Relaxed structures from a DFT study of interstitial F in a stack of amorphous Al2O3 between TaN(001) electrodes with 4.8 more O per nm²

They can include metastable forms and reference structures, such as a clean host or a free molecule. Learned potentials proposed many of the starting structures, and made any amorphous part.

A periodic cell (Al74FN65O123Ta65), relaxed in r2SCAN:
328
Lattice="11.2093 0 0 0 11.2093 0 0.498 0.6534 28.3626" pbc="T T T"
N 8.282 6.142 0.043
N 5.532 7.927 0.022
N 9.911 8.835 -0.001
N 0.657 0.159 0.096
Ta 2.859 0.561 0.111
N 9.18 1.952 0.14
N 2.35 2.768 0.11
N 6.656 3.669 0.1
N 10.819 4.519 0.092
N 3.876 5.36 0.085
Ta 7.711 8.361 0.095
Ta 0.956 9.142 0.111
N 3.115 9.632 0.092
Ta 5.285 10.134 0.119
N 7.489 10.596 0.112
Ta 9.684 10.961 0.207
N 4.562 3.121 2.044
N 5.943 5.828 2.018
Ta 1.291 7.214 2.014
Ta 4.906 0.908 2.139
N 0.299 2.354 2.106
N 1.72 5.027 2.121
Ta 0.361 0.237 2.213
N 2.659 0.653 2.232
N 7.065 1.536 2.213
Ta 8.125 6.226 2.244
N 10.364 6.631 2.236
N 3.532 7.468 2.232
Ta 5.809 7.942 2.152
Ta 10.1 8.859 2.169
Ta 7.232 10.481 2.245
Ta 9.306 1.921 2.317
Ta 2.408 2.904 2.307
Ta 6.556 3.8 2.293
N 8.722 4.082 2.29
Ta 10.898 4.38 2.294
Ta 3.864 5.252 2.285
Ta 3.011 9.573 2.271
N 7.992 8.411 2.364
N 0.932 9.372 2.418
N 5.108 9.941 2.421
N 9.413 10.945 2.405
Ta 2.679 0.758 4.314
Ta 11.204 2.304 4.319
Ta 4.272 3.238 4.268
Ta 6.211 5.757 4.275
N 1.38 6.993 4.252
N 6.448 3.513 4.441
N 10.796 4.507 4.421
Ta 1.87 4.871 4.387
N 8.358 6.375 4.449
N 5.586 7.882 4.403
N 9.99 8.863 4.436
N 3.175 9.839 4.431
N 7.583 10.491 4.39
N 0.625 0.124 4.485
N 4.79 1.055 4.458
Ta 6.926 1.321 4.455
N 8.978 2.049 4.469
N 4.014 5.466 4.467
Ta 3.417 7.617 4.495
Ta 7.688 8.399 4.51
Ta 9.674 11.12 4.542
N 2.114 2.767 4.594
Ta 8.573 4.201 4.615
Ta 10.497 6.715 4.621
Ta 1.047 9.151 4.613
Ta 5.351 10.091 4.608
N 4.494 3.175 6.47
N 7.042 1.531 6.577
Ta 9.27 1.771 6.637
N 0.116 2.491 6.589
Ta 6.648 3.776 6.566
Ta 10.742 4.622 6.587
N 1.712 5.009 6.612
Ta 3.905 5.176 6.638
N 6.039 5.838 6.576
Ta 8.207 6.084 6.641
Ta 1.233 7.148 6.563
Ta 10.113 8.759 6.616
Ta 2.975 9.565 6.575
Ta 7.191 10.504 6.551
N 9.375 10.795 6.649
Ta 0.346 0.281 6.7
N 2.607 0.613 6.651
N 3.463 7.402 6.687
Ta 5.637 8.017 6.666
N 7.863 8.342 6.722
Ta 4.831 1.131 6.813
Ta 2.279 2.845 6.8
N 0.901 9.363 6.844
N 5.027 10.161 6.819
N 8.756 3.939 6.918
N 10.283 6.679 6.866
N 9.086 1.876 8.726
N 10.87 4.531 8.722
N 1.366 7.05 8.732
N 7.32 10.535 8.72
Ta 6.764 1.401 8.766
Ta 4.288 3.183 8.776
N 6.469 3.616 8.774
Ta 1.774 4.779 8.815
N 4.047 5.346 8.773
N 9.955 8.832 8.805
N 3.016 9.629 8.765
Ta 9.683 11.039 8.763
Ta 2.478 0.717 8.944
Ta 11.31 2.384 8.925
N 8.172 6.192 8.87
Ta 3.543 7.513 8.924
N 0.494 11.371 8.914
N 4.642 0.931 8.986
N 5.675 7.765 8.956
Ta 7.676 8.44 9.011
Ta 5.19 9.94 8.968
N 2.182 2.76 9.054
Ta 10.502 6.784 9.11
Ta 0.917 9.151 9.146
Ta 8.557 3.98 9.166
Ta 6.17 5.613 9.415
O 3.388 7.282 10.738
O 6.485 1.241 10.761
O 11.138 2.371 10.824
F 9.623 4.887 10.801
O 7.981 8.783 10.818
O 2.738 0.677 10.892
O 4.19 2.965 10.861
O 8.274 3.119 10.925
O 1.751 4.878 10.9
O 10.82 6.844 10.924
O 0.903 9.283 10.935
O 4.938 10.21 10.914
O 9.701 11.17 10.861
Al 4.648 1.081 10.992
O 6.141 5.309 11.204
Al 2.848 3.716 11.779
Al 8.874 9.91 11.815
Al 10.64 1.095 11.916
Al 7.736 1.704 11.964
Al 0.666 5.903 11.96
Al 9.57 3.803 12.199
Al 3.311 6.821 12.417
Al 4.276 9.636 12.452
Al 0.939 9.141 12.732
O 7.907 11.169 12.706
Al 2.444 0.71 12.769
O 4.386 0.92 12.767
O 9.451 2.097 12.804
Al 6.672 4.539 12.751
O 3.446 5.074 12.846
O 1.576 7.242 12.768
O 10.151 9.223 12.814
O 2.61 9.964 12.827
O 2.083 2.583 12.891
O 6.562 2.753 12.893
O 4.569 7.91 12.924
O 11.161 4.552 12.953
O 0.586 11.482 12.998
O 8.398 4.82 13.105
O 7.135 7.187 13.182
Al 5.433 1.836 13.879
Al 6.071 8.334 13.919
Al 8.424 6.376 13.958
O 5.175 9.957 14.015
O 5.725 4.905 14.205
Al 0.694 3.569 14.309
O 10.001 7.076 14.438
Al 3.962 4.537 14.5
Al 7.965 11.057 14.472
Al 9.928 8.966 14.572
O 7.872 9.222 14.595
O 0.586 9.261 14.658
O 2.662 0.423 14.791
O 4.254 2.737 14.816
O 6.642 0.983 14.889
Al 0.404 11.468 14.892
O 9.725 11.073 14.975
O 0.757 2.003 15.07
O 2.246 4.103 15.165
Al 3.89 10.388 15.208
Al 2.6 2.163 15.481
O 10.611 4.216 15.574
Al 6.037 5.991 15.567
O 3.97 6.079 15.584
O 7.814 6.141 15.573
O 5.797 7.833 15.637
Al 10.747 5.975 15.655
O 1.233 6.503 15.79
O 3.143 8.852 15.791
Al 1.471 8.298 15.873
Al 7.727 8.89 16.373
O 9.613 9.023 16.478
Al 6.345 0.69 16.626
Al 2.539 5.314 16.625
Al 4.245 7.718 16.633
O 4.799 11.015 16.627
O 7.694 10.697 16.699
O 0.357 11.13 16.696
Al 9.698 11.034 16.921
Al 9.718 3.44 16.975
O 8.104 4.054 17.099
O 2.535 1.861 17.247
O 9.908 6.333 17.158
O 9.64 1.697 17.275
O 3.962 4.237 17.347
O 6.074 5.488 17.264
Al 8.068 5.907 17.445
O 0.852 8.367 17.533
O 6.239 2.055 17.579
O 7.576 7.708 17.641
Al 10.342 7.933 17.717
Al 6.499 3.712 17.823
O 1.535 4.302 17.762
Al 1.544 0.49 17.898
O 3.16 6.811 17.878
O 4.957 8.77 17.986
Al 4.298 10.42 18.282
Al 2.973 3.239 18.417
O 2.6 10.429 18.363
O 10.192 3.909 18.683
Al 4.636 5.375 18.67
O 9.614 10.901 18.79
Al 1.85 7.656 18.863
Al 6.35 8.07 18.858
Al 10.01 1.445 19.011
Al 0.501 4.713 19.058
O 0.569 1.304 19.238
O 8.066 5.522 19.264
O 0.594 6.428 19.336
O 9.877 8.22 19.321
O 5.818 4.157 19.395
O 5.583 6.702 19.567
O 3.297 4.655 19.704
O 7.26 9.303 19.655
O 5.104 11.148 19.672
O 3.098 2.001 19.875
Al 9.014 9.67 20.017
Al 9.014 4.269 20.153
O 9.222 2.311 20.369
O 1.573 8.405 20.443
O 0.938 3.792 20.527
Al 6.591 5.484 20.503
Al 1.459 2.09 20.559
Al 11.036 7.628 20.594
Al 6.456 10.503 20.749
Al 4.38 1.16 20.995
O 8.182 10.967 21.082
O 10.066 5.335 21.26
O 7.602 4.248 21.36
Al 3.669 4.361 21.376
O 10.003 9.016 21.486
Al 8.717 1.274 21.712
O 4.971 5.511 21.707
O 5.928 0.664 21.836
O 7.69 6.845 21.813
O 5.878 9.146 21.855
Al 0.605 4.911 21.966
O 3.537 11.06 21.985
O 4.241 2.794 22.063
O 0.584 6.827 22.086
O 1.386 1.437 22.17
Al 1.755 8.187 22.311
O 10.156 0.603 22.549
O 2.36 4.93 22.53
Al 9.085 6.11 22.582
O 3.53 8.149 22.595
O 1.079 9.85 22.665
Al 10.523 10.069 22.745
Al 6.883 8.014 22.824
Al 4.465 9.732 22.802
O 7.721 2.067 22.945
Al 4.379 6.607 22.936
O 11.145 3.566 22.972
Al 7.445 3.796 23.024
Al 2.112 11.224 23.01
Al 11.19 1.857 23.31
Al 6.511 0.787 23.513
O 8.772 4.739 23.691
Al 4.545 3.037 23.822
O 5.835 7.02 23.825
O 9.8 7.158 23.879
O 5.989 4.121 23.959
O 7.803 8.833 24.051
O 5.612 10.342 24.076
O 1.584 7.837 24.332
O 5.14 1.52 24.421
O 3.882 5.712 24.383
O 3.18 10.32 24.366
O 1.074 0.813 24.536
O 2.887 3.174 24.547
Al 2.306 4.912 24.492
O 10.337 9.778 24.495
O 9.989 2.312 24.64
Al 10.227 4.093 24.551
O 0.487 5.247 24.593
O 7.789 11.434 24.683
Al 11.342 6.942 24.753
Al 5.554 5.553 25.064
Al 9.227 8.419 25.095
Al 7 9.932 25.278
Al 4.516 11.301 25.332
Al 2.495 8.939 25.35
Al 8.875 1.313 25.525
Al 2.084 1.996 25.565
Al 11.309 10.78 25.567
O 9.55 4.57 26.225
O 10.574 7.571 26.243
O 5.015 4.195 26.333
O 2.281 5.351 26.316
O 6.522 6.343 26.334
O 3.803 8.33 26.323
O 3.305 1.032 26.369
O 8.183 9.113 26.425
O 1.356 9.872 26.365
O 7.755 2.222 26.489
O 0.87 2.833 26.453
O 5.757 10.665 26.463
O 10.103 11.631 26.483
Ta 9.309 4.656 27.995
Ta 4.933 3.896 28.114
Ta 2.267 5.524 28.093
N 1.784 7.615 28.142
Ta 6.697 6.511 28.161
Ta 3.868 8.156 28.216
N 5.4 1.769 28.254
Ta 7.436 2.126 28.308
Ta 0.571 2.978 28.305
Ta 10.898 7.473 28.303

A periodic cell (Al74FN65O123Ta65), relaxed in r2SCAN:
328
Lattice="11.2093 0 0 0 11.2093 0 0.498 0.6534 28.3626" pbc="T T T"
N 8.276 6.138 0.045
N 5.529 7.923 0.026
N 9.906 8.824 -0.001
N 0.655 0.153 0.084
Ta 2.855 0.557 0.106
N 9.172 1.95 0.13
N 2.345 2.76 0.104
N 6.646 3.661 0.097
N 10.814 4.514 0.085
N 3.877 5.355 0.077
Ta 7.707 8.349 0.095
Ta 0.952 9.137 0.103
N 3.11 9.628 0.087
Ta 5.281 10.133 0.113
N 7.483 10.588 0.107
Ta 9.68 10.962 0.201
N 4.552 3.114 2.037
N 5.939 5.822 2.017
Ta 1.284 7.206 2.004
Ta 4.891 0.9 2.123
N 0.29 2.349 2.096
N 1.714 5.023 2.099
Ta 0.352 0.231 2.2
N 2.647 0.649 2.236
N 7.054 1.522 2.21
Ta 8.121 6.217 2.244
N 10.356 6.624 2.226
N 3.527 7.46 2.228
Ta 5.803 7.938 2.156
Ta 10.097 8.857 2.163
Ta 7.228 10.464 2.237
Ta 9.298 1.903 2.304
Ta 2.401 2.898 2.3
Ta 6.548 3.791 2.288
N 8.715 4.068 2.283
Ta 10.894 4.373 2.291
Ta 3.856 5.247 2.273
Ta 3.005 9.565 2.266
N 7.991 8.398 2.356
N 0.929 9.367 2.405
N 5.104 9.938 2.415
N 9.402 10.932 2.402
N 1.37 6.982 4.242
Ta 2.688 0.763 4.324
Ta 11.197 2.29 4.304
Ta 4.271 3.221 4.261
Ta 1.848 4.859 4.35
Ta 6.199 5.74 4.269
N 4.8 1.039 4.444
N 6.444 3.501 4.444
N 10.776 4.488 4.417
N 5.574 7.862 4.398
N 9.98 8.844 4.42
N 3.167 9.835 4.421
N 7.568 10.481 4.385
N 0.629 0.116 4.452
Ta 6.929 1.316 4.461
N 8.984 2.038 4.456
N 3.994 5.448 4.461
N 8.339 6.358 4.473
Ta 3.405 7.609 4.489
Ta 7.68 8.388 4.495
Ta 9.668 11.089 4.541
N 2.109 2.768 4.586
Ta 8.544 4.195 4.604
Ta 10.487 6.699 4.609
Ta 1.038 9.141 4.597
Ta 5.343 10.074 4.602
N 4.483 3.183 6.461
N 2.6 0.602 6.634
N 7.04 1.518 6.566
Ta 9.283 1.735 6.618
N 11.322 2.454 6.586
Ta 6.638 3.767 6.596
Ta 10.8 4.638 6.581
N 1.734 5.004 6.593
Ta 3.9 5.172 6.639
N 6.018 5.839 6.578
Ta 1.212 7.131 6.563
Ta 10.111 8.745 6.594
Ta 2.991 9.558 6.563
Ta 7.181 10.489 6.552
N 9.365 10.768 6.643
Ta 0.339 0.241 6.651
Ta 8.18 6.052 6.668
N 3.443 7.395 6.683
Ta 5.62 8.015 6.652
N 7.851 8.327 6.713
Ta 4.812 1.139 6.79
Ta 2.266 2.834 6.798
N 8.798 3.904 6.793
N 0.912 9.345 6.83
N 5.028 10.168 6.82
N 10.253 6.668 6.852
Ta 6.785 1.429 8.735
N 9.102 1.855 8.724
N 10.84 4.508 8.708
N 1.337 7.039 8.732
N 7.308 10.528 8.71
Ta 9.674 11.025 8.746
Ta 4.277 3.18 8.773
N 6.4 3.619 8.796
Ta 1.753 4.764 8.823
N 4.026 5.35 8.765
N 9.948 8.838 8.779
N 3.011 9.631 8.758
N 0.5 11.378 8.845
Ta 2.503 0.701 8.934
Ta 11.325 2.385 8.943
N 8.19 6.175 8.921
Ta 3.525 7.512 8.918
N 5.671 7.762 8.946
N 4.67 0.926 8.97
Ta 8.502 3.95 8.969
Ta 7.684 8.426 9.008
Ta 5.185 9.921 8.963
N 2.188 2.74 9.05
Ta 10.454 6.804 9.111
Ta 0.912 9.15 9.128
Ta 6.146 5.627 9.389
O 6.541 1.305 10.732
O 3.367 7.293 10.726
O 11.262 2.233 10.797
O 4.201 2.967 10.844
O 7.979 8.791 10.807
O 9.716 11.155 10.839
O 2.772 0.648 10.865
O 8.364 3.356 10.889
O 1.751 4.872 10.904
O 10.692 6.939 10.915
O 0.884 9.305 10.912
O 4.96 10.2 10.905
Al 4.684 1.09 10.979
F 10.374 4.715 11.069
O 6.13 5.346 11.177
Al 2.85 3.703 11.786
Al 8.864 9.924 11.808
Al 10.655 1.061 11.921
Al 7.784 1.812 11.906
Al 0.505 5.816 11.913
Al 9.6 3.856 12.311
Al 3.212 6.794 12.392
Al 4.25 9.61 12.424
O 4.441 0.911 12.746
O 9.464 2.126 12.748
Al 6.679 4.602 12.728
O 1.477 7.209 12.7
Al 0.913 9.102 12.712
O 7.933 11.222 12.678
Al 2.462 0.7 12.752
O 3.436 5.067 12.847
O 10.141 9.244 12.817
O 2.589 9.953 12.796
O 2.182 2.521 12.874
O 6.603 2.807 12.873
O 4.486 7.878 12.924
O 0.591 11.486 13.016
O 8.409 4.913 13.087
O 11.203 4.6 13.21
O 7.111 7.233 13.177
Al 5.469 1.856 13.846
Al 5.975 8.297 13.911
Al 8.401 6.449 13.98
O 5.157 9.933 13.988
O 5.728 4.936 14.19
Al 7.989 11.086 14.437
Al 0.66 3.632 14.522
Al 3.967 4.542 14.49
O 9.979 7.118 14.47
Al 9.925 9.003 14.583
O 7.919 9.258 14.619
O 0.586 9.258 14.659
O 2.683 0.412 14.779
O 4.293 2.745 14.802
O 6.659 0.995 14.874
Al 0.422 11.475 14.894
O 9.738 11.115 14.981
O 0.784 2.007 15.086
O 2.279 4.089 15.215
Al 3.899 10.378 15.204
Al 2.641 2.153 15.456
Al 6.026 5.992 15.582
O 3.966 6.065 15.601
O 7.801 6.128 15.579
O 5.766 7.823 15.625
O 10.592 4.227 15.714
Al 10.724 5.998 15.669
O 1.225 6.495 15.804
O 3.139 8.848 15.795
Al 1.467 8.293 15.873
Al 7.761 8.956 16.394
O 9.633 9.073 16.508
Al 6.348 0.713 16.614
Al 2.561 5.31 16.649
Al 4.242 7.717 16.643
O 4.817 11.008 16.613
O 7.706 10.741 16.737
O 0.366 11.148 16.701
Al 9.709 11.057 16.934
Al 9.678 3.455 17.064
O 2.569 1.861 17.235
O 8.069 4.07 17.153
O 9.886 6.375 17.169
O 9.638 1.711 17.323
O 6.065 5.531 17.289
O 3.999 4.237 17.381
Al 8.053 5.935 17.464
O 0.861 8.374 17.539
O 6.197 2.076 17.565
O 7.565 7.743 17.624
Al 10.348 7.961 17.73
Al 6.442 3.733 17.828
O 1.557 4.293 17.783
Al 1.561 0.506 17.894
O 3.165 6.809 17.894
O 4.952 8.776 17.989
Al 4.308 10.431 18.275
Al 2.994 3.231 18.422
O 2.611 10.441 18.363
O 10.19 3.957 18.725
Al 4.629 5.403 18.706
O 9.637 10.894 18.812
Al 1.853 7.666 18.872
Al 6.349 8.085 18.857
Al 10.022 1.426 19.048
Al 0.524 4.72 19.075
O 0.586 1.319 19.241
O 8.068 5.574 19.289
O 0.606 6.433 19.345
O 9.881 8.221 19.337
O 5.82 4.186 19.419
O 5.58 6.731 19.592
O 3.292 4.667 19.723
O 7.266 9.309 19.66
O 5.112 11.157 19.671
O 3.107 2.008 19.878
Al 9.018 9.668 20.032
Al 9.015 4.303 20.165
O 9.235 2.317 20.386
O 0.943 3.8 20.546
Al 6.599 5.514 20.522
O 1.571 8.415 20.45
Al 1.469 2.102 20.566
Al 11.035 7.619 20.606
Al 6.46 10.51 20.75
Al 4.386 1.166 20.996
O 8.186 10.972 21.091
O 10.07 5.363 21.276
O 7.609 4.262 21.368
Al 3.674 4.37 21.389
O 10 9.011 21.503
Al 8.72 1.28 21.721
O 4.971 5.522 21.722
O 5.931 0.67 21.838
O 7.678 6.847 21.825
O 5.878 9.154 21.855
Al 0.608 4.92 21.982
O 3.538 11.068 21.984
O 4.244 2.798 22.069
O 0.599 6.833 22.098
O 1.388 1.445 22.175
Al 1.758 8.199 22.312
O 2.363 4.933 22.545
O 10.159 0.605 22.557
Al 9.077 6.117 22.594
O 3.531 8.161 22.598
O 1.08 9.859 22.669
Al 6.876 8.023 22.829
Al 4.466 9.741 22.801
Al 10.524 10.072 22.752
Al 4.374 6.618 22.947
O 7.721 2.072 22.952
O 11.142 3.571 22.978
Al 7.446 3.801 23.029
Al 2.113 11.231 23.011
Al 11.191 1.862 23.313
Al 6.512 0.79 23.515
O 8.77 4.745 23.701
Al 4.548 3.039 23.826
O 5.83 7.033 23.835
O 9.8 7.163 23.882
O 5.988 4.128 23.959
O 7.805 8.838 24.051
O 5.613 10.347 24.075
O 1.587 7.844 24.334
O 5.144 1.523 24.425
O 3.88 5.722 24.392
O 3.182 10.328 24.366
O 1.074 0.817 24.537
Al 2.307 4.914 24.495
O 10.339 9.777 24.5
O 9.988 2.316 24.642
O 2.891 3.176 24.55
Al 10.226 4.097 24.556
O 0.486 5.252 24.594
Al 11.345 6.948 24.747
O 7.79 11.434 24.682
Al 5.553 5.557 25.063
Al 9.227 8.421 25.096
Al 2.5 8.944 25.348
Al 7 9.933 25.278
Al 4.517 11.304 25.33
Al 8.874 1.315 25.523
Al 2.084 1.998 25.564
Al 11.311 10.783 25.567
O 9.546 4.572 26.229
O 10.576 7.568 26.243
O 5.013 4.192 26.327
O 2.279 5.345 26.317
O 6.526 6.34 26.332
O 3.808 8.332 26.318
O 3.304 1.032 26.366
O 0.865 2.836 26.445
O 8.18 9.108 26.425
O 1.357 9.874 26.362
O 7.748 2.22 26.484
O 5.755 10.662 26.461
O 10.1 11.63 26.479
Ta 9.301 4.657 27.997
Ta 4.932 3.889 28.106
Ta 2.261 5.52 28.093
N 1.785 7.614 28.129
N 5.394 1.764 28.241
Ta 6.686 6.504 28.158
Ta 3.865 8.154 28.211
Ta 7.43 2.114 28.303
Ta 0.566 2.967 28.297
Ta 10.903 7.463 28.293

A periodic cell (Al74FN65O123Ta65), relaxed in r2SCAN:
328
Lattice="11.2093 0 0 0 11.2093 0 0.498 0.6534 28.3626" pbc="T T T"
N 8.276 6.117 0.044
N 5.53 7.908 0.038
N 9.903 8.803 0.008
N 0.653 0.134 0.094
Ta 2.858 0.545 0.111
N 9.17 1.932 0.133
N 2.347 2.744 0.11
N 6.64 3.644 0.102
N 10.813 4.498 0.084
N 3.877 5.337 0.082
Ta 7.713 8.333 0.101
Ta 0.946 9.119 0.113
N 3.105 9.61 0.099
Ta 5.275 10.119 0.118
N 7.483 10.573 0.096
Ta 9.677 10.948 0.204
N 4.548 3.095 2.045
N 5.943 5.805 2.024
Ta 1.283 7.179 2.012
Ta 4.878 0.882 2.119
N 0.287 2.324 2.102
N 1.713 4.998 2.104
Ta 0.351 0.202 2.209
N 2.64 0.624 2.246
N 7.045 1.487 2.217
Ta 8.13 6.208 2.234
N 3.526 7.437 2.237
Ta 5.801 7.929 2.169
Ta 10.093 8.844 2.169
Ta 7.233 10.42 2.22
Ta 9.295 1.871 2.306
Ta 2.4 2.876 2.307
Ta 6.547 3.768 2.294
N 8.712 4.044 2.276
Ta 10.885 4.351 2.288
Ta 3.861 5.226 2.276
N 10.358 6.609 2.257
Ta 3.008 9.541 2.281
N 7.995 8.371 2.374
N 0.929 9.335 2.426
N 5.109 9.932 2.435
N 9.397 10.907 2.412
Ta 2.682 0.738 4.336
Ta 11.193 2.263 4.312
Ta 4.266 3.195 4.276
Ta 6.202 5.719 4.272
N 1.352 6.959 4.264
N 4.8 1.01 4.439
N 8.982 2.014 4.447
N 6.444 3.474 4.444
N 10.778 4.47 4.402
Ta 1.849 4.844 4.351
N 5.573 7.837 4.401
N 9.983 8.817 4.446
N 3.168 9.81 4.434
N 7.551 10.465 4.381
Ta 6.927 1.293 4.476
N 3.997 5.423 4.47
N 8.327 6.334 4.491
Ta 3.4 7.585 4.505
Ta 7.685 8.376 4.513
N 0.62 11.296 4.465
N 2.103 2.749 4.587
Ta 8.532 4.178 4.583
Ta 1.042 9.11 4.621
Ta 5.342 10.046 4.627
Ta 9.665 11.044 4.559
Ta 10.462 6.67 4.655
N 4.493 3.128 6.467
N 2.604 0.565 6.642
N 7.051 1.52 6.569
Ta 9.285 1.713 6.602
N 0.117 2.444 6.565
Ta 6.633 3.755 6.599
Ta 10.859 4.609 6.551
N 1.774 4.972 6.595
Ta 3.922 5.144 6.649
N 6.02 5.824 6.599
Ta 1.195 7.096 6.621
Ta 5.625 7.984 6.65
Ta 2.954 9.533 6.568
Ta 7.186 10.492 6.568
Ta 0.345 0.231 6.67
N 8.819 3.89 6.721
Ta 8.188 6.054 6.692
N 3.439 7.377 6.701
N 7.84 8.318 6.739
Ta 10.089 8.675 6.651
N 9.38 10.735 6.669
Ta 4.834 1.071 6.78
Ta 2.273 2.791 6.795
N 0.872 9.305 6.862
N 5.02 10.102 6.851
N 10.261 6.606 7.001
Ta 6.778 1.374 8.734
N 9.075 1.848 8.705
N 10.843 4.442 8.674
N 7.3 10.499 8.74
Ta 4.25 3.18 8.767
N 6.399 3.579 8.774
Ta 1.788 4.792 8.824
N 4.029 5.34 8.795
N 1.267 7.008 8.79
N 9.96 8.749 8.809
N 2.99 9.611 8.773
Ta 9.659 11.029 8.769
Ta 2.474 0.696 8.944
Ta 11.295 2.327 8.911
Ta 8.517 3.965 8.873
Ta 3.53 7.48 8.934
N 5.702 7.768 8.935
N 0.485 11.345 8.877
N 4.652 0.938 8.968
N 2.154 2.748 9.04
N 8.172 6.197 8.986
Ta 5.137 9.9 8.982
Ta 7.752 8.452 9.057
Ta 0.922 9.118 9.156
Ta 10.288 6.434 9.269
Ta 6.152 5.602 9.365
O 6.551 1.335 10.733
O 3.385 7.307 10.745
O 11.209 2.36 10.786
O 4.18 2.992 10.839
O 8.403 3.416 10.813
O 9.729 11.207 10.849
O 2.769 0.679 10.875
O 1.746 4.916 10.889
O 8 8.827 10.857
O 0.966 9.447 10.92
O 4.955 10.221 10.914
Al 4.684 1.13 10.979
O 10.226 5.328 10.951
F 10.934 7.396 10.956
O 6.142 5.345 11.153
Al 2.841 3.749 11.782
Al 8.879 9.995 11.834
Al 10.654 1.154 11.92
Al 7.812 1.899 11.895
Al 0.517 5.905 11.904
Al 9.659 4.006 12.074
Al 3.232 6.838 12.419
Al 4.267 9.65 12.446
O 4.442 0.96 12.745
O 9.474 2.251 12.691
Al 6.704 4.652 12.726
O 1.494 7.264 12.711
Al 0.929 9.211 12.718
O 7.957 11.291 12.691
Al 2.472 0.748 12.761
O 6.601 2.858 12.848
O 3.441 5.104 12.843
O 10.162 9.29 12.813
O 2.617 10.006 12.838
O 2.15 2.574 12.873
O 4.509 7.921 12.94
O 0.59 0.317 13.002
O 8.438 4.933 13.046
O 11.231 4.591 13.069
O 7.113 7.226 13.175
Al 5.479 1.91 13.836
Al 6.022 8.343 13.91
Al 8.426 6.448 13.958
O 5.183 9.978 13.996
O 5.738 4.966 14.187
Al 0.668 3.641 14.419
O 10.001 7.139 14.441
Al 7.981 11.125 14.448
Al 3.976 4.578 14.486
Al 9.933 9.028 14.573
O 7.907 9.281 14.582
O 0.593 9.31 14.66
O 2.69 0.465 14.78
O 4.291 2.785 14.794
O 6.657 1.046 14.872
Al 0.416 11.512 14.892
O 9.737 11.142 14.975
O 0.778 2.042 15.076
O 2.271 4.129 15.186
Al 3.903 10.422 15.196
Al 2.634 2.201 15.459
O 10.61 4.263 15.644
Al 6.046 6.027 15.569
O 3.979 6.109 15.589
O 7.822 6.17 15.567
O 5.798 7.868 15.631
Al 10.744 6.028 15.656
O 1.238 6.539 15.789
O 3.15 8.887 15.787
Al 1.476 8.336 15.869
Al 7.737 8.953 16.362
O 9.623 9.085 16.482
Al 6.348 0.742 16.607
Al 2.557 5.344 16.631
Al 4.249 7.75 16.633
O 4.816 11.043 16.613
O 7.698 10.753 16.694
O 0.366 11.174 16.696
Al 9.705 11.079 16.92
Al 9.705 3.48 17.014
O 8.094 4.096 17.12
O 2.563 1.895 17.234
O 9.904 6.392 17.157
O 9.642 1.736 17.295
O 6.08 5.544 17.271
O 3.988 4.271 17.361
Al 8.07 5.954 17.451
O 0.86 8.404 17.532
O 6.223 2.099 17.57
O 7.581 7.76 17.623
Al 10.345 7.987 17.714
Al 6.477 3.756 17.819
O 1.554 4.328 17.769
Al 1.562 0.531 17.888
O 3.166 6.841 17.882
O 4.962 8.801 17.982
Al 4.311 10.454 18.271
Al 2.992 3.264 18.416
O 2.614 10.467 18.356
O 10.196 3.959 18.7
Al 4.637 5.419 18.687
Al 6.356 8.102 18.85
O 9.624 10.924 18.793
Al 1.852 7.686 18.863
Al 10.021 1.461 19.024
Al 0.519 4.739 19.063
O 0.583 1.336 19.234
O 8.076 5.576 19.274
O 0.603 6.453 19.337
O 9.887 8.249 19.324
O 5.826 4.202 19.401
O 5.588 6.744 19.579
O 3.301 4.683 19.712
O 7.268 9.326 19.656
O 5.112 11.173 19.671
O 3.108 2.027 19.875
Al 9.02 9.692 20.02
Al 9.019 4.306 20.154
O 9.237 2.333 20.377
O 1.575 8.43 20.445
O 0.945 3.815 20.533
Al 6.602 5.524 20.511
Al 1.469 2.115 20.56
Al 11.038 7.643 20.596
Al 6.461 10.522 20.749
Al 4.385 1.176 20.994
O 8.187 10.989 21.084
O 10.071 5.362 21.269
O 7.609 4.269 21.358
Al 3.676 4.378 21.38
O 10 9.026 21.494
Al 8.726 1.293 21.714
O 4.974 5.532 21.714
O 5.93 0.677 21.841
O 7.683 6.854 21.819
O 5.882 9.161 21.853
Al 0.609 4.927 21.972
O 3.54 11.074 21.984
O 4.248 2.807 22.065
O 0.596 6.842 22.087
O 1.39 1.451 22.169
Al 1.76 8.204 22.307
O 2.364 4.937 22.538
O 10.16 0.612 22.554
Al 9.081 6.121 22.587
O 3.534 8.164 22.595
O 1.081 9.862 22.669
Al 6.879 8.028 22.826
Al 4.468 9.746 22.8
Al 10.524 10.077 22.75
O 7.725 2.078 22.948
Al 4.376 6.622 22.944
O 11.142 3.576 22.97
Al 7.445 3.806 23.019
Al 2.114 11.235 23.008
Al 11.195 1.866 23.31
Al 6.518 0.794 23.516
O 8.77 4.748 23.695
Al 4.549 3.04 23.823
O 5.833 7.035 23.833
O 9.804 7.163 23.88
O 5.99 4.129 23.955
O 7.808 8.84 24.049
O 5.618 10.349 24.074
O 1.59 7.843 24.332
O 5.147 1.525 24.426
O 3.881 5.721 24.389
O 3.186 10.325 24.367
O 1.079 0.815 24.534
O 2.89 3.173 24.547
Al 2.308 4.912 24.491
O 10.342 9.777 24.499
O 9.995 2.317 24.643
Al 10.225 4.099 24.55
O 0.488 5.251 24.593
Al 11.348 6.948 24.747
O 7.794 11.435 24.684
Al 5.553 5.556 25.06
Al 9.228 8.42 25.096
Al 7.004 9.933 25.28
Al 4.522 11.302 25.331
Al 2.504 8.941 25.351
Al 8.882 1.314 25.525
Al 2.09 1.994 25.565
Al 11.317 10.779 25.567
O 9.544 4.563 26.228
O 10.58 7.562 26.245
O 5.011 4.184 26.325
O 2.282 5.331 26.318
O 6.525 6.33 26.335
O 3.805 8.321 26.326
O 3.306 1.025 26.369
O 8.18 9.098 26.426
O 1.359 9.866 26.368
O 7.753 2.214 26.488
O 0.869 2.82 26.454
O 5.754 10.652 26.463
O 10.106 11.624 26.481
Ta 9.299 4.639 27.997
Ta 4.933 3.874 28.102
Ta 2.259 5.504 28.094
N 1.786 7.598 28.132
N 5.393 1.751 28.236
Ta 6.681 6.489 28.161
Ta 3.862 8.134 28.218
Ta 7.427 2.092 28.305
Ta 0.566 2.946 28.305
Ta 10.906 7.439 28.294
